Relaxed structures from a DFT study of an ordered monolayer of the thiol C7H8S (R-SH → RS* + H*, R = benzyl, H* on a surface anion) on bare monoclinic HfO2(-111)

They can include metastable forms, forms that only their symmetry keeps from distorting, and reference structures, such as a clean host or a free molecule. Many lattices were held, and may come from another functional. Learned potentials proposed many of the starting structures, and made any amorphous part.

A slab (14 C, 16 H, 12 Hf, 24 O and 2 S atoms), relaxed in rev-vdW-DF2 with the first 12 atoms held:
68
Lattice="6.2653 3.6776 0 -5.6051 3.6776 0 0 0 36" pbc="T T F"
O -3.946 3.174 1
O 4.985 4.093 1.448
O -1.22 4.177 1.553
Hf -2.428 2.306 1.904
O 2.559 4.306 1.949
O 1.771 1.988 2.135
Hf 3.791 2.556 2.16
Hf 0.645 3.773 2.445
Hf -5.026 3.994 2.425
O 0.221 5.776 2.943
O -0.571 2.208 3.154
O -3.358 3.061 3.492
O 3.723 2.885 4.13
O 1.028 3.84 4.502
O 0.234 0.273 4.731
Hf -0.114 5.702 5.038
Hf -0.284 2.247 5.302
O -1.38 4.1 5.262
O -2.227 1.674 5.54
Hf -3.342 3.491 5.49
Hf 2.761 3.789 5.746
O 1.791 1.812 6.063
O 1.621 5.605 6.266
O 4.517 2.939 6.602
O -0.261 2.604 7.345
O -3.022 3.533 7.666
O 2.417 3.671 7.839
Hf 1.473 1.694 8.207
Hf 2.023 5.631 8.502
Hf 4.493 3.215 8.564
O -5.359 3.772 8.632
O 0.032 5.07 8.643
Hf -1.263 3.501 8.907
O -2.221 1.525 9.135
O -2.354 5.374 9.28
O 0.486 2.596 9.851
H 0.977 3.244 10.418
H 6.092 3.709 11.11
S 1.861 5.41 11.072
H -0.494 5.895 11.053
C 0.379 6.375 11.544
H -2.425 2.52 11.64
S -1.536 3.577 11.713
H -3.745 4.498 11.683
H 3.093 2.063 11.903
C -2.832 4.745 12.249
H 4.129 4.266 12.674
C 0.1 6.501 13.026
C 4.692 3.706 13.43
H 0.917 2.546 13.462
C -3.106 4.77 13.736
H 1.59 5.094 13.698
C 0.796 5.783 14.001
C 1.485 1.952 14.187
H -1.61 3.333 14.336
C -2.4 4.01 14.671
C 4.379 3.866 14.778
H 3.584 4.556 15.073
C 0.49 5.949 15.354
C 1.197 2.059 15.545
C 5.086 3.15 15.746
H 0.404 2.734 15.877
C -2.69 4.115 16.034
H 1.052 5.388 16.105
C 1.917 1.303 16.477
H 4.845 3.274 16.805
H -2.125 3.515 16.753
H 1.689 1.384 17.542

A slab (14 C, 16 H, 12 Hf, 24 O and 2 S atoms), relaxed in rev-vdW-DF2 with the first 12 atoms held:
68
Lattice="6.2653 3.6776 0 -5.6051 3.6776 0 0 0 36" pbc="T T F"
O -3.946 3.174 1
O 4.985 4.093 1.448
O -1.22 4.177 1.553
Hf -2.428 2.306 1.904
O 2.559 4.306 1.949
O 1.771 1.988 2.135
Hf 3.791 2.556 2.16
Hf 0.645 3.773 2.445
Hf -5.026 3.994 2.425
O 0.221 5.776 2.943
O -0.571 2.208 3.154
O -3.358 3.061 3.492
O 3.724 2.887 4.13
O 1.028 3.84 4.502
O 0.233 0.273 4.733
Hf -0.113 5.7 5.037
Hf -0.283 2.247 5.3
O -1.382 4.099 5.258
O -2.225 1.674 5.544
Hf -3.342 3.491 5.49
Hf 2.76 3.789 5.749
O 1.791 1.812 6.063
O 1.62 5.604 6.266
O 4.514 2.929 6.604
O -0.253 2.616 7.343
O -3.023 3.539 7.664
O 2.415 3.67 7.845
Hf 1.476 1.697 8.207
Hf 2.024 5.637 8.51
Hf 4.495 3.212 8.564
O -5.361 3.78 8.63
O 0.038 5.075 8.674
Hf -1.266 3.496 8.899
O -2.207 1.523 9.105
O -2.353 5.369 9.289
O 0.504 2.617 9.863
H 1.031 3.293 10.361
S 1.955 5.499 11.079
H -0.141 0.098 11.169
H -0.433 5.947 11.22
C 0.47 6.447 11.625
S -1.633 3.402 11.654
H 3.107 1.985 11.823
H -3.738 4.401 11.896
H -0.475 4.046 11.961
C -2.755 4.701 12.293
H -0.595 1.353 13.052
C 0.387 6.576 13.128
H 0.739 4.481 13.562
C -0.491 0.48 13.702
H 2.702 3.283 13.742
C -2.779 4.804 13.794
C 0.528 5.47 13.979
H -2.654 2.678 14.169
C 2.704 2.393 14.38
C -2.733 3.672 14.618
C -0.572 0.633 15.087
C 0.424 5.616 15.361
H -0.713 1.631 15.513
C 2.624 2.526 15.767
C 0.209 6.877 15.92
C -2.802 3.809 16.004
H 0.507 4.736 16.004
H 2.551 3.522 16.209
H -2.772 2.917 16.636
C -2.93 5.073 16.583
H 0.143 6.993 17.005
H -2.981 5.177 17.67

A slab (14 C, 16 H, 12 Hf, 24 O and 2 S atoms), relaxed in rev-vdW-DF2 with the first 12 atoms held:
68
Lattice="6.2653 3.6776 0 -5.6051 3.6776 0 0 0 36" pbc="T T F"
O -3.946 3.174 1
O 4.985 4.093 1.448
O -1.22 4.177 1.553
Hf -2.428 2.306 1.904
O 2.559 4.306 1.949
O 1.771 1.988 2.135
Hf 3.791 2.556 2.16
Hf 0.645 3.773 2.445
Hf -5.026 3.994 2.425
O 0.221 5.776 2.943
O -0.571 2.208 3.154
O -3.358 3.061 3.492
O 3.73 2.898 4.134
O 1.04 3.859 4.508
O 0.226 0.269 4.741
Hf -0.117 5.703 5.041
O -1.395 4.1 5.192
Hf -0.292 2.263 5.3
Hf -3.344 3.509 5.481
O -2.226 1.673 5.569
Hf 2.772 3.773 5.77
O 1.765 1.827 6.05
O 1.622 5.61 6.308
O 4.492 2.847 6.63
O -0.23 2.748 7.319
O -3.024 3.604 7.604
O 2.382 3.664 7.864
Hf 1.461 1.735 8.199
Hf 2.038 5.684 8.437
O -5.368 3.799 8.55
Hf 4.504 3.203 8.618
O -2.185 1.515 8.866
Hf -1.313 3.523 8.893
O 0.126 5.088 8.915
O -2.362 5.364 9.269
O 0.35 2.56 9.899
H 0.085 1.872 10.54
S -3.084 2.804 10.84
S 4.751 3.527 11.436
H 2.286 1.409 11.595
H 0.654 5.421 11.616
H 3.449 3.49 11.809
H -0.998 4.823 11.81
H -4.789 4.152 11.903
C -3.687 4.115 11.969
C -0.303 5.616 12.135
H 3.174 5.452 13.32
C -3.314 3.916 13.422
H 0.086 3.437 13.613
C -0.114 5.589 13.635
H 2.156 2.353 13.862
C -3.077 2.65 13.973
H 5.307 4.037 13.996
C 0.111 4.341 14.231
C -3.286 5.029 14.275
C -0.128 6.731 14.442
C -2.84 2.498 15.34
C 0.326 4.238 15.604
C -3.051 4.88 15.641
H 3.59 5.175 15.749
C 0.083 6.627 15.819
H 0.48 3.253 16.052
C -2.831 3.611 16.179
H 2.594 2.086 16.283
H 5.689 3.854 16.432
C 0.313 5.383 16.404
H -2.642 3.494 17.25
H 0.478 5.303 17.481

A slab (7 C, 8 H, 12 Hf, 24 O and 1 S atoms), relaxed in rev-vdW-DF2 with the first 12 atoms held:
52
Lattice="6.2653 3.6776 0 -5.6051 3.6776 0 0 0 36" pbc="T T F"
O -3.946 3.174 1
O 4.985 4.093 1.448
O -1.22 4.177 1.553
Hf -2.428 2.306 1.904
O 2.559 4.306 1.949
O 1.771 1.988 2.135
Hf 3.791 2.556 2.16
Hf 0.645 3.773 2.445
Hf -5.026 3.994 2.425
O 0.221 5.776 2.943
O -0.571 2.208 3.154
O -3.358 3.061 3.492
O 3.73 2.901 4.133
O 1.038 3.852 4.504
O 0.228 0.276 4.74
Hf -0.11 5.7 5.031
O -1.391 4.101 5.199
Hf -0.291 2.264 5.306
Hf -3.345 3.507 5.484
O -2.221 1.673 5.573
Hf 2.765 3.785 5.759
O 1.769 1.828 6.062
O 1.624 5.61 6.279
O 4.496 2.855 6.62
O -0.233 2.75 7.338
O -2.998 3.588 7.612
O 2.408 3.68 7.856
Hf 1.475 1.734 8.202
O -5.359 3.805 8.507
Hf 2.056 5.678 8.464
Hf 4.527 3.197 8.571
O -2.127 1.503 8.925
Hf -1.309 3.512 8.917
O 0.123 5.103 8.92
O -2.35 5.382 9.274
O 0.389 2.584 9.9
H 0.876 3.181 10.502
S -3.335 2.694 10.802
H 0.636 0.811 11.153
H 4.608 4.032 11.513
C -4.564 3.672 11.763
C 4.864 3.085 12.01
C 0.603 6.443 12.243
H 2.801 2.499 12.271
C -1.76 5.918 12.465
H -4.034 4.115 12.621
C 0.908 5.26 12.937
H 1.956 5.004 13.12
C -1.444 4.746 13.152
C -0.105 4.419 13.388
H -2.229 4.08 13.514
H 0.145 3.505 13.933

A slab (7 C, 8 H, 12 Hf, 24 O and 1 S atoms), relaxed in rev-vdW-DF2 with the first 12 atoms held:
52
Lattice="6.2653 3.6776 0 -5.6051 3.6776 0 0 0 36" pbc="T T F"
O -3.946 3.174 1
O 4.985 4.093 1.448
O -1.22 4.177 1.553
Hf -2.428 2.306 1.904
O 2.559 4.306 1.949
O 1.771 1.988 2.135
Hf 3.791 2.556 2.16
Hf 0.645 3.773 2.445
Hf -5.026 3.994 2.425
O 0.221 5.776 2.943
O -0.571 2.208 3.154
O -3.358 3.061 3.492
O 3.725 2.895 4.133
O 1.03 3.838 4.5
O 0.235 0.274 4.731
Hf -0.116 5.7 5.042
O -1.385 4.103 5.244
Hf -0.28 2.246 5.28
Hf -3.347 3.495 5.493
O -2.22 1.677 5.555
Hf 2.762 3.79 5.756
O 1.784 1.818 6.078
O 1.623 5.599 6.261
O 4.511 2.927 6.617
O -0.239 2.665 7.314
O -3.026 3.55 7.65
O 2.435 3.679 7.864
Hf 1.486 1.71 8.238
Hf 2.035 5.647 8.517
Hf 4.502 3.217 8.585
O -5.368 3.809 8.592
O 0.045 5.097 8.645
Hf -1.238 3.489 8.833
O -2.203 1.578 9.132
O -2.335 5.345 9.305
O 0.414 2.628 9.862
H 0.925 3.306 10.4
S 1.573 5.309 10.993
H 3.872 4.801 11.57
H -4.501 4.17 11.814
C 3.071 5.404 12.027
C -3.486 4.262 12.212
C -2.682 3.12 12.313
H 1.965 2.713 12.517
C 2.606 1.832 12.611
C -1.37 3.259 12.797
H -0.729 2.374 12.87
H 2.81 4.923 12.988
C -1.705 5.633 13.116
C -0.889 4.502 13.204
H 4.283 2.928 13.432
H 0.129 4.593 13.587

A slab (7 C, 8 H, 12 Hf, 24 O and 1 S atoms), relaxed in rev-vdW-DF2 with the first 12 atoms held:
52
Lattice="6.2653 3.6776 0 -5.6051 3.6776 0 0 0 36" pbc="T T F"
O -3.946 3.174 1
O 4.985 4.093 1.448
O -1.22 4.177 1.553
Hf -2.428 2.306 1.904
O 2.559 4.306 1.949
O 1.771 1.988 2.135
Hf 3.791 2.556 2.16
Hf 0.645 3.773 2.445
Hf -5.026 3.994 2.425
O 0.221 5.776 2.943
O -0.571 2.208 3.154
O -3.358 3.061 3.492
O 3.731 2.901 4.134
O 1.038 3.852 4.505
O 0.228 0.275 4.74
Hf -0.11 5.7 5.032
O -1.39 4.101 5.198
Hf -0.291 2.263 5.308
Hf -3.344 3.508 5.483
O -2.221 1.672 5.574
Hf 2.765 3.783 5.76
O 1.769 1.827 6.061
O 1.626 5.611 6.278
O 4.494 2.852 6.623
O -0.231 2.748 7.337
O -2.998 3.596 7.611
O 2.405 3.674 7.858
Hf 1.477 1.731 8.205
O -5.36 3.804 8.508
Hf 2.053 5.679 8.454
Hf 4.525 3.198 8.575
O -2.126 1.504 8.9
Hf -1.311 3.508 8.917
O 0.123 5.098 8.909
O -2.349 5.381 9.295
O 0.39 2.58 9.906
H 0.907 3.214 10.442
S -3.332 2.65 10.789
H 1.029 0.991 11.342
C -4.443 3.681 11.804
H -1.158 1.324 12.055
C 0.477 6.752 12.114
H 1.124 4.696 12.213
C 4.996 3.94 12.292
C 0.291 5.385 12.375
C 3.785 3.469 12.805
H -3.912 3.828 12.759
C -0.924 4.909 12.868
H 2.972 4.176 12.98
H -1.045 3.843 13.08
C -1.974 5.798 13.115
H 2.696 1.767 13.553
